Relaxed structures: amorphous Al0.9Ho0.1O1.5 on GaN

The learned potential PET-MAD made the insulator by melting and quenching. DFT then relaxed each cell, the stacks only partly.

A periodic stack with two interfaces, and hydrogen caps where the channel is cut (Al45Ga120H18Ho5N120O84), relaxed in r2SCAN:
392
Lattice="9.5674 5.5237 0 -9.5674 5.5237 0 0 0 45.7542" pbc="T T T"
Ga -6.415 5.497 -0.003
Ga -1.609 8.38 0.027
Ga -4.762 2.805 0.092
Ga -9.552 5.53 0.081
Ga 6.321 5.562 0.134
Ga -4.765 8.262 0.064
Ga 3.126 5.581 0.181
N -1.603 4.607 0.458
N 0.009 1.886 0.553
N -4.774 4.664 0.647
N -6.373 7.354 0.626
N -3.153 7.374 0.643
N -0.037 7.39 0.598
N -3.142 1.874 0.674
N 1.543 4.628 0.698
N 4.744 4.602 0.702
N 7.939 4.665 0.68
N 3.172 7.439 0.663
N 1.58 10.113 0.699
Ga -0.005 1.856 2.549
Ga -1.597 4.601 2.504
Ga -3.173 1.852 2.605
Ga -4.78 4.622 2.583
Ga 1.577 4.603 2.615
Ga 4.779 4.598 2.633
Ga 7.97 4.608 2.621
Ga -6.38 7.36 2.583
Ga -3.181 7.358 2.588
Ga -0.001 7.365 2.563
Ga 3.182 7.387 2.608
Ga 1.598 10.119 2.61
N 0 0 3.237
N -4.784 2.762 3.237
N -1.595 2.762 3.237
N 1.595 2.762 3.237
N 4.784 2.762 3.237
N -6.378 5.524 3.237
N -3.189 5.524 3.237
N 0 5.524 3.237
N 3.189 5.524 3.237
N 6.378 5.524 3.237
N -1.595 8.286 3.237
N 1.595 8.286 3.237
Ga 0 0 5.194
Ga -4.784 2.762 5.194
Ga -1.595 2.762 5.194
Ga 1.595 2.762 5.194
Ga 4.784 2.762 5.194
Ga -6.378 5.524 5.194
Ga -3.189 5.524 5.194
Ga 0 5.524 5.194
Ga 3.189 5.524 5.194
Ga 6.378 5.524 5.194
Ga -1.595 8.286 5.194
Ga 1.595 8.286 5.194
N -3.189 1.841 5.835
N 0 1.841 5.835
N 3.189 1.841 5.835
N -7.973 4.603 5.835
N -4.784 4.603 5.835
N -1.595 4.603 5.835
N 1.595 4.603 5.835
N 4.784 4.603 5.835
N 7.973 4.603 5.835
N -3.189 7.365 5.835
N 0 7.365 5.835
N 3.189 7.365 5.835
Ga -3.189 1.841 7.792
Ga 0 1.841 7.792
Ga 3.189 1.841 7.792
Ga -7.973 4.603 7.792
Ga -4.784 4.603 7.792
Ga -1.595 4.603 7.792
Ga 1.595 4.603 7.792
Ga 4.784 4.603 7.792
Ga 7.973 4.603 7.792
Ga -3.189 7.365 7.792
Ga 0 7.365 7.792
Ga 3.189 7.365 7.792
N 0 0 8.432
N -4.784 2.762 8.432
N -1.595 2.762 8.432
N 1.595 2.762 8.432
N 4.784 2.762 8.432
N -6.378 5.524 8.432
N -3.189 5.524 8.432
N 0 5.524 8.432
N 3.189 5.524 8.432
N 6.378 5.524 8.432
N -1.595 8.286 8.432
N 1.595 8.286 8.432
Ga 0 0 10.389
Ga -4.784 2.762 10.389
Ga -1.595 2.762 10.389
Ga 1.595 2.762 10.389
Ga 4.784 2.762 10.389
Ga -6.378 5.524 10.389
Ga -3.189 5.524 10.389
Ga 0 5.524 10.389
Ga 3.189 5.524 10.389
Ga 6.378 5.524 10.389
Ga -1.595 8.286 10.389
Ga 1.595 8.286 10.389
N -3.189 1.841 11.029
N 0 1.841 11.029
N 3.189 1.841 11.029
N -7.973 4.603 11.029
N -4.784 4.603 11.029
N -1.595 4.603 11.029
N 1.595 4.603 11.029
N 4.784 4.603 11.029
N 7.973 4.603 11.029
N -3.189 7.365 11.029
N 0 7.365 11.029
N 3.189 7.365 11.029
H -3.189 1.841 12.049
H 0 1.841 12.049
H 3.189 1.841 12.049
H -7.973 4.603 12.049
H -1.595 4.603 12.049
H 4.784 4.603 12.049
H -3.189 7.365 12.049
H 0 7.365 12.049
H 3.189 7.365 12.049
H -3.189 1.841 16.009
H 0 1.841 16.009
H 3.189 1.841 16.009
H -7.973 4.603 16.009
H -1.595 4.603 16.009
H 4.784 4.603 16.009
H -3.189 7.365 16.009
H 0 7.365 16.009
H 3.189 7.365 16.009
N -3.189 1.841 17.029
N 0 1.841 17.029
N 3.189 1.841 17.029
N -7.973 4.603 17.029
N -4.784 4.603 17.029
N -1.595 4.603 17.029
N 1.595 4.603 17.029
N 4.784 4.603 17.029
N 7.973 4.603 17.029
N -3.189 7.365 17.029
N 0 7.365 17.029
N 3.189 7.365 17.029
Ga 0 0 17.669
Ga -4.784 2.762 17.669
Ga -1.595 2.762 17.669
Ga 1.595 2.762 17.669
Ga 4.784 2.762 17.669
Ga -6.378 5.524 17.669
Ga -3.189 5.524 17.669
Ga 0 5.524 17.669
Ga 3.189 5.524 17.669
Ga 6.378 5.524 17.669
Ga -1.595 8.286 17.669
Ga 1.595 8.286 17.669
N 0 0 19.626
N -4.784 2.762 19.626
N -1.595 2.762 19.626
N 1.595 2.762 19.626
N 4.784 2.762 19.626
N -6.378 5.524 19.626
N -3.189 5.524 19.626
N 0 5.524 19.626
N 3.189 5.524 19.626
N 6.378 5.524 19.626
N -1.595 8.286 19.626
N 1.595 8.286 19.626
Ga -3.189 1.841 20.266
Ga 0 1.841 20.266
Ga 3.189 1.841 20.266
Ga -7.973 4.603 20.266
Ga -4.784 4.603 20.266
Ga -1.595 4.603 20.266
Ga 1.595 4.603 20.266
Ga 4.784 4.603 20.266
Ga 7.973 4.603 20.266
Ga -3.189 7.365 20.266
Ga 0 7.365 20.266
Ga 3.189 7.365 20.266
N -3.189 1.841 22.223
N 0 1.841 22.223
N 3.189 1.841 22.223
N -7.973 4.603 22.223
N -4.784 4.603 22.223
N -1.595 4.603 22.223
N 1.595 4.603 22.223
N 4.784 4.603 22.223
N 7.973 4.603 22.223
N -3.189 7.365 22.223
N 0 7.365 22.223
N 3.189 7.365 22.223
Ga 0 0 22.863
Ga -4.784 2.762 22.863
Ga -1.595 2.762 22.863
Ga 1.595 2.762 22.863
Ga 4.784 2.762 22.863
Ga -6.378 5.524 22.863
Ga -3.189 5.524 22.863
Ga 0 5.524 22.863
Ga 3.189 5.524 22.863
Ga 6.378 5.524 22.863
Ga -1.595 8.286 22.863
Ga 1.595 8.286 22.863
N 0 0 24.82
N -4.784 2.762 24.82
N -1.595 2.762 24.82
N 1.595 2.762 24.82
N 4.784 2.762 24.82
N -6.378 5.524 24.82
N -3.189 5.524 24.82
N 0 5.524 24.82
N 3.189 5.524 24.82
N 6.378 5.524 24.82
N -1.595 8.286 24.82
N 1.595 8.286 24.82
Ga 4.778 4.601 25.443
Ga -3.192 1.844 25.466
Ga -0.002 1.842 25.452
Ga 3.184 1.843 25.466
Ga -7.98 4.61 25.46
Ga -4.78 4.598 25.454
Ga -1.578 4.614 25.503
Ga 1.588 4.603 25.479
Ga -3.187 7.36 25.456
Ga 0.01 7.358 25.454
Ga 3.197 7.352 25.498
Ga -1.591 10.112 25.473
N -0.021 1.83 27.378
N -7.999 4.63 27.415
N -4.771 4.567 27.381
N 1.578 4.576 27.411
N 4.782 4.573 27.375
N -3.19 7.326 27.399
N 6.374 7.347 27.427
N -6.385 7.357 27.426
N 0.067 7.358 27.371
N -1.599 10.056 27.432
N -1.536 4.633 27.504
N 3.215 7.306 27.495
Ga 1.567 2.734 28.048
Ga -6.383 5.496 28.019
Ga -3.176 5.501 28.046
Ga 6.369 5.486 27.979
Ga -4.769 8.269 27.989
Ga 1.609 8.31 28.011
Ga -1.583 2.748 28.052
Ga 3.176 5.413 28.108
Ga 9.524 5.533 28.054
Ga -1.56 8.188 28.07
Ga 4.793 8.271 28.089
Ga 0.08 5.594 28.176
O -1.302 7.529 29.721
O -0.489 0.327 29.826
O 6.202 5.237 29.825
O -6.183 5.428 29.841
O 1.782 8.495 29.84
O 1.244 2.724 29.866
O -1.801 2.765 29.886
O 3.253 4.73 29.856
O -3.447 5.348 29.934
O -4.635 8.132 29.894
O -4.715 2.986 30.007
O 0.806 5.72 29.97
Al -4.849 6.421 30.417
Al -3.15 3.649 30.603
Al 4.818 4.34 30.607
Al 1.497 4.25 30.821
Al 7.717 5.237 30.789
Al 3.256 8.953 30.822
Al -0.146 1.938 30.901
Al 1.341 7.141 30.936
Al -1.431 7.632 31.433
O 2.987 7.247 31.587
O -2.161 9.226 31.621
O -0.121 3.657 31.656
O -1.528 0.889 32.064
O 1.065 1.002 32.084
O -5.192 6.665 32.116
O -2.19 6.172 32.207
O 0.187 7.577 32.18
O -6.513 4.294 32.284
O 4.911 4.979 32.253
O -2.843 3.718 32.38
O 2.232 4.766 32.35
Al -1.196 4.645 32.647
Al -6.878 5.945 32.623
Al 3.645 6.188 32.849
Al -3.761 6.374 33.141
Al -0.259 0.61 33.308
Ho 6.662 4.427 33.591
Al -3.932 3.453 33.782
O 4.905 7.342 33.75
O -0.547 10.005 33.866
Al 1.499 4.766 33.976
O -0.199 5.097 33.978
O -3.19 7.748 34.014
O -4.393 5.109 34.203
O -7.047 6.277 34.348
O 2.487 6.251 34.321
Ho 0.519 8.239 34.379
O -0.144 1.82 34.508
O 2.204 3.424 34.991
Al 1.384 1.822 35.21
O 5.102 4.325 35.216
O -3.253 3.131 35.43
O 6.932 5.941 35.38
O 2.415 8.901 35.383
Al 5.55 7.021 35.464
Al 3.799 3.4 35.821
Al -3.157 7.345 35.755
Al 2.627 7.189 35.904
Ho -6.02 5.233 35.984
O -4.939 7.354 36.148
O -2.208 5.928 36.214
Al 6.505 4.566 36.348
O -2.096 8.659 36.254
O 0.903 6.944 36.357
O 4.195 6.839 36.527
Al -2.798 4.318 36.673
O 1.595 1.104 36.854
O 3.331 3.973 37.418
O -4.306 4.802 37.451
O -1.523 3.893 37.846
Ho -0.581 6.262 37.763
O 6.013 4.835 37.95
Al 0.667 0.922 38.385
Al 2.991 2.554 38.462
O -1.139 0.884 38.671
Al 4.38 4.941 38.743
O -5.938 6.453 38.785
Al -4.22 5.746 38.937
O -3.548 2.268 39.011
Al -1.894 2.579 38.964
O 1.297 2.455 39.076
O -2.644 6.649 39.134
O 0.719 5.197 39.286
Al 7.135 5.205 39.295
O 0.692 7.793 39.427
O -8.269 5.173 39.455
O 3.447 6.39 39.481
O 4.011 3.426 39.598
O -1.494 9.293 39.807
Al 1.732 6.491 39.997
Al 0.518 3.682 40.111
Al 0.333 9.344 40.133
O 5.66 5.416 40.222
Al 5.026 7.061 40.207
Al -6.549 5.604 40.369
O -1.046 2.89 40.545
O -4.756 5.078 40.467
Al -2.164 7.699 40.468
Al 4.32 2.994 41.211
O -6.33 7.129 41.491
O -3.585 8.06 41.505
O -6.951 4.381 41.614
O 1.24 3.752 41.68
O 5.306 7.818 41.743
O 1.602 6.442 41.755
O -1.34 7.086 41.941
O 0.1 9.338 41.911
O 0.663 1.125 42.093
Al -0.903 1.847 42.069
O 3.708 4.335 42.111
O 7.601 5.952 42.088
Al 1.887 2.252 42.437
Ho -4.913 4.41 42.577
Al 0.316 7.225 42.749
Al 1.914 4.967 42.892
Al -1.173 10.124 42.938
Al 1.519 10.016 43.042
Al -2.967 7.513 43.111
Al 6.198 7.231 43.155
O -1.72 2.449 43.621
Al 4.582 4.617 43.57
O 0.404 5.716 43.828
O -3.42 5.915 43.775
O 1.332 8.335 43.85
O -1.814 8.69 43.895
O 5.12 2.972 43.993
O 1.928 3.11 43.956
O -6.606 5.185 43.958
O 5.928 5.677 44.027
O -4.347 2.909 44.098
O 3.173 5.526 44.123
O 0.062 10.692 44.055
Ga -1.596 2.752 45.554
Ga -3.22 5.561 45.62
Ga 0.024 5.555 45.639
Ga 1.64 2.817 45.736
Ga 1.563 8.307 45.695

A periodic stack with two interfaces, and hydrogen caps where the channel is cut (Al45Ga120H18Ho5N120O84), relaxed in r2SCAN:
392
Lattice="9.5674 5.5237 0 -9.5674 5.5237 0 0 0 45.934" pbc="T T T"
Ga 1.626 2.767 0.005
Ga 4.848 2.833 -0.003
Ga 0.079 5.487 0.015
Ga 6.417 5.591 0.013
Ga 0.049 0.046 0.056
Ga -6.37 5.552 0.122
Ga -3.199 5.598 0.091
Ga -1.56 8.364 0.077
N -3.181 1.914 0.614
N -0.009 1.887 0.624
N 3.241 1.884 0.637
N 1.671 4.599 0.649
N -1.584 4.653 0.61
N 4.839 4.672 0.631
N 3.216 7.346 0.56
N 0.003 7.356 0.622
N 1.606 10.107 0.644
N -4.786 4.644 0.707
N 8.018 4.673 0.671
N -3.137 7.439 0.705
Ga 3.198 7.351 2.539
Ga -3.189 1.856 2.567
Ga -0.007 1.854 2.582
Ga 3.199 1.855 2.595
Ga -4.784 4.602 2.624
Ga -1.591 4.607 2.576
Ga 1.615 4.605 2.577
Ga 4.782 4.621 2.569
Ga 7.973 4.615 2.613
Ga -3.186 7.378 2.62
Ga 0 7.36 2.587
Ga 1.593 10.117 2.605
N 0 0 3.237
N -4.784 2.762 3.237
N -1.595 2.762 3.237
N 1.595 2.762 3.237
N 4.784 2.762 3.237
N -6.378 5.524 3.237
N -3.189 5.524 3.237
N 0 5.524 3.237
N 3.189 5.524 3.237
N 6.378 5.524 3.237
N -1.595 8.286 3.237
N 1.595 8.286 3.237
Ga 0 0 5.194
Ga -4.784 2.762 5.194
Ga -1.595 2.762 5.194
Ga 1.595 2.762 5.194
Ga 4.784 2.762 5.194
Ga -6.378 5.524 5.194
Ga -3.189 5.524 5.194
Ga 0 5.524 5.194
Ga 3.189 5.524 5.194
Ga 6.378 5.524 5.194
Ga -1.595 8.286 5.194
Ga 1.595 8.286 5.194
N -3.189 1.841 5.835
N 0 1.841 5.835
N 3.189 1.841 5.835
N -7.973 4.603 5.835
N -4.784 4.603 5.835
N -1.595 4.603 5.835
N 1.595 4.603 5.835
N 4.784 4.603 5.835
N 7.973 4.603 5.835
N -3.189 7.365 5.835
N 0 7.365 5.835
N 3.189 7.365 5.835
Ga -3.189 1.841 7.792
Ga 0 1.841 7.792
Ga 3.189 1.841 7.792
Ga -7.973 4.603 7.792
Ga -4.784 4.603 7.792
Ga -1.595 4.603 7.792
Ga 1.595 4.603 7.792
Ga 4.784 4.603 7.792
Ga 7.973 4.603 7.792
Ga -3.189 7.365 7.792
Ga 0 7.365 7.792
Ga 3.189 7.365 7.792
N 0 0 8.432
N -4.784 2.762 8.432
N -1.595 2.762 8.432
N 1.595 2.762 8.432
N 4.784 2.762 8.432
N -6.378 5.524 8.432
N -3.189 5.524 8.432
N 0 5.524 8.432
N 3.189 5.524 8.432
N 6.378 5.524 8.432
N -1.595 8.286 8.432
N 1.595 8.286 8.432
Ga 0 0 10.389
Ga -4.784 2.762 10.389
Ga -1.595 2.762 10.389
Ga 1.595 2.762 10.389
Ga 4.784 2.762 10.389
Ga -6.378 5.524 10.389
Ga -3.189 5.524 10.389
Ga 0 5.524 10.389
Ga 3.189 5.524 10.389
Ga 6.378 5.524 10.389
Ga -1.595 8.286 10.389
Ga 1.595 8.286 10.389
N -3.189 1.841 11.029
N 0 1.841 11.029
N 3.189 1.841 11.029
N -7.973 4.603 11.029
N -4.784 4.603 11.029
N -1.595 4.603 11.029
N 1.595 4.603 11.029
N 4.784 4.603 11.029
N 7.973 4.603 11.029
N -3.189 7.365 11.029
N 0 7.365 11.029
N 3.189 7.365 11.029
H -3.189 1.841 12.049
H 0 1.841 12.049
H 3.189 1.841 12.049
H -7.973 4.603 12.049
H -1.595 4.603 12.049
H 4.784 4.603 12.049
H -3.189 7.365 12.049
H 0 7.365 12.049
H 3.189 7.365 12.049
H -3.189 1.841 16.009
H 0 1.841 16.009
H 3.189 1.841 16.009
H -7.973 4.603 16.009
H -1.595 4.603 16.009
H 4.784 4.603 16.009
H -3.189 7.365 16.009
H 0 7.365 16.009
H 3.189 7.365 16.009
N -3.189 1.841 17.029
N 0 1.841 17.029
N 3.189 1.841 17.029
N -7.973 4.603 17.029
N -4.784 4.603 17.029
N -1.595 4.603 17.029
N 1.595 4.603 17.029
N 4.784 4.603 17.029
N 7.973 4.603 17.029
N -3.189 7.365 17.029
N 0 7.365 17.029
N 3.189 7.365 17.029
Ga 0 0 17.669
Ga -4.784 2.762 17.669
Ga -1.595 2.762 17.669
Ga 1.595 2.762 17.669
Ga 4.784 2.762 17.669
Ga -6.378 5.524 17.669
Ga -3.189 5.524 17.669
Ga 0 5.524 17.669
Ga 3.189 5.524 17.669
Ga 6.378 5.524 17.669
Ga -1.595 8.286 17.669
Ga 1.595 8.286 17.669
N 0 0 19.626
N -4.784 2.762 19.626
N -1.595 2.762 19.626
N 1.595 2.762 19.626
N 4.784 2.762 19.626
N -6.378 5.524 19.626
N -3.189 5.524 19.626
N 0 5.524 19.626
N 3.189 5.524 19.626
N 6.378 5.524 19.626
N -1.595 8.286 19.626
N 1.595 8.286 19.626
Ga -3.189 1.841 20.266
Ga 0 1.841 20.266
Ga 3.189 1.841 20.266
Ga -7.973 4.603 20.266
Ga -4.784 4.603 20.266
Ga -1.595 4.603 20.266
Ga 1.595 4.603 20.266
Ga 4.784 4.603 20.266
Ga 7.973 4.603 20.266
Ga -3.189 7.365 20.266
Ga 0 7.365 20.266
Ga 3.189 7.365 20.266
N -3.189 1.841 22.223
N 0 1.841 22.223
N 3.189 1.841 22.223
N -7.973 4.603 22.223
N -4.784 4.603 22.223
N -1.595 4.603 22.223
N 1.595 4.603 22.223
N 4.784 4.603 22.223
N 7.973 4.603 22.223
N -3.189 7.365 22.223
N 0 7.365 22.223
N 3.189 7.365 22.223
Ga 0 0 22.863
Ga -4.784 2.762 22.863
Ga -1.595 2.762 22.863
Ga 1.595 2.762 22.863
Ga 4.784 2.762 22.863
Ga -6.378 5.524 22.863
Ga -3.189 5.524 22.863
Ga 0 5.524 22.863
Ga 3.189 5.524 22.863
Ga 6.378 5.524 22.863
Ga -1.595 8.286 22.863
Ga 1.595 8.286 22.863
N 0 0 24.82
N -4.784 2.762 24.82
N -1.595 2.762 24.82
N 1.595 2.762 24.82
N 4.784 2.762 24.82
N -6.378 5.524 24.82
N -3.189 5.524 24.82
N 0 5.524 24.82
N 3.189 5.524 24.82
N 6.378 5.524 24.82
N -1.595 8.286 24.82
N 1.595 8.286 24.82
Ga 0.004 1.844 25.435
Ga -1.595 4.602 25.439
Ga -6.377 7.362 25.439
Ga 1.587 10.117 25.442
Ga -4.777 4.595 25.489
Ga 1.601 4.61 25.473
Ga 4.771 4.61 25.534
Ga -3.186 7.355 25.457
Ga -0.009 7.36 25.486
Ga 3.176 7.354 25.475
Ga 6.373 7.362 25.457
Ga -1.606 10.118 25.47
N 0.016 1.83 27.381
N -1.604 4.559 27.358
N 1.604 4.59 27.414
N -6.385 7.319 27.37
N -3.199 7.3 27.375
N 3.116 7.329 27.416
N 6.359 7.341 27.386
N -1.628 10.094 27.418
N 1.545 10.084 27.393
N -4.796 4.553 27.487
N -0.04 7.319 27.451
N 4.737 4.597 27.615
Ga -1.602 2.731 27.957
Ga 1.611 2.749 27.986
Ga -6.418 5.472 27.98
Ga -0.025 5.462 28.049
Ga 9.521 5.519 27.966
Ga -4.773 8.199 28.031
Ga 1.538 8.248 28.038
Ga -3.159 5.462 28.066
Ga 6.397 5.524 28.123
Ga -1.637 8.248 28.121
Ga 4.741 8.204 28.084
Ga 3.088 5.561 28.248
O -1.446 2.682 29.809
O 2.036 2.821 29.825
O 0.003 5.021 29.827
O -6.852 5.566 29.82
O -4.762 7.527 29.795
O 4.467 7.744 29.801
O -0.064 0.086 29.853
O -2.754 5.4 29.913
O 6.684 5.916 29.924
O -1.936 8.166 29.88
O 1.387 8.464 29.94
O 2.473 5.691 30.143
Al -6.359 7.168 30.477
Al 1.301 10.183 30.482
Al -3.108 7.107 30.561
Al -1.396 1.093 30.679
Al -1.419 4.263 30.668
Al 1.5 4.228 30.834
Al 5.431 6.831 30.868
Al 1.856 7.13 31.096
O 0.109 3.658 31.806
O -3.04 2.239 31.86
O 5.065 5.687 32.105
O -6.317 6.836 32.17
O -3.468 7.105 32.216
O 1.418 10.199 32.227
O -1.038 0.669 32.328
O 2.702 3.785 32.277
O 0.681 6.299 32.319
O 2.817 7.892 32.31
O -2.045 4.649 32.456
O -4.868 4.554 32.726
Al -3.387 3.561 32.937
Al -6.591 3.961 32.928
Al -0.371 4.873 32.95
Al -4.785 6.333 32.923
Al 3.872 4.872 33.007
Al -9.285 5.589 33.324
Al 2.565 2.396 33.542
Ho 6.711 5.964 33.735
Al 1.321 6.485 34.012
O 1.357 1.209 34.085
O 2.911 5.82 34.097
O 5.08 4.262 34.193
O -3.499 2.607 34.422
O -5.274 7.119 34.445
O -0.827 10.3 34.433
O -6.744 4.295 34.615
O 0.253 5.068 34.554
O -2.312 7.961 34.949
O 0.819 7.886 34.994
Al -3.981 8.279 35.05
O 2.424 3.347 35.079
Al -0.833 8.742 35.318
Al 2.326 8.589 35.745
Al 0.938 3.977 35.864
Al 5.264 7.727 35.946
Ho 3.746 5.057 36.014
Ho -7.037 6.213 36.02
O 3.534 7.368 35.984
O 5.953 6.07 36.103
O -0.054 2.774 36.532
O 5.088 3.276 36.703
O 1.688 5.18 36.973
O -0.803 9.199 37.019
O 1.992 9.721 37.029
O -4.959 5.928 37.128
O -4.354 3.137 37.419
O 2.605 1.998 37.724
Ho 7.258 5.166 37.764
Al -5.197 7.577 37.773
Al 0.568 9.759 38.026
Al -0.324 2.08 38.083
O -0.072 0.322 38.191
O -2.051 1.818 38.337
Al -5.026 4.619 38.303
Al 1.715 5.462 38.707
Al -3.583 2.362 38.869
O 0.334 2.988 39.445
O 2.935 4.368 39.351
O -6.289 5.147 39.416
O 5.525 6.182 39.391
O -4.937 7.93 39.441
O 2.708 6.838 39.489
O -3.966 3.878 39.617
O 0.584 8.938 39.58
O -2.334 9.326 39.658
O 0.363 5.782 39.764
O -2.785 6.386 39.92
Ho 2.466 2.214 40.03
Al 3.917 5.602 40.089
Al -3.401 7.935 40.214
Al -0.253 4.286 40.492
Al 1.398 7.499 40.629
Al -0.829 9.186 40.674
Al -3.299 5.004 40.764
Al -6.438 4.727 41.083
Al 6.444 5.746 41.087
O -1.829 4.306 41.365
O 4.858 5.04 41.521
O 2.741 8.617 41.616
O 8.014 4.969 41.729
O -7.566 5.982 41.678
O 6.433 7.326 41.728
O -0.071 8.013 41.722
O -4.78 5.104 41.832
O -3.571 8.188 41.946
O 3.018 3.125 42.004
O 0.414 3.876 42.063
O 1.787 6.328 42.091
Al 4.492 3.735 42.754
Al -1.059 4.412 43.04
Al 2.897 7.433 42.975
Al 1.811 3.919 43.132
O -1.45 6.274 43.139
Al 0.273 6.85 43.081
Al -3.451 2.02 43.417
Al -7.891 6.272 43.368
Al -2.838 7.511 43.421
Al 8.175 4.878 43.494
Al -4.822 5.05 43.568
O 4.365 6.952 43.764
O -1.774 3.05 43.991
O 1.53 2.368 44.111
O 3.184 4.596 44.058
O 0.404 5.122 44.137
O -9.379 5.469 44.07
O 6.884 5.926 44.147
O 1.504 7.809 44.11
O -1.605 8.723 44.133
O -4.248 3.542 44.205
O -6.453 5.474 44.158
O -4.247 8.581 44.185
O -3.658 6.115 44.281
Ga 3.271 5.474 45.708
Ga -1.595 2.828 45.838
Ga -4.787 2.816 45.879
Ga 1.602 8.248 45.911
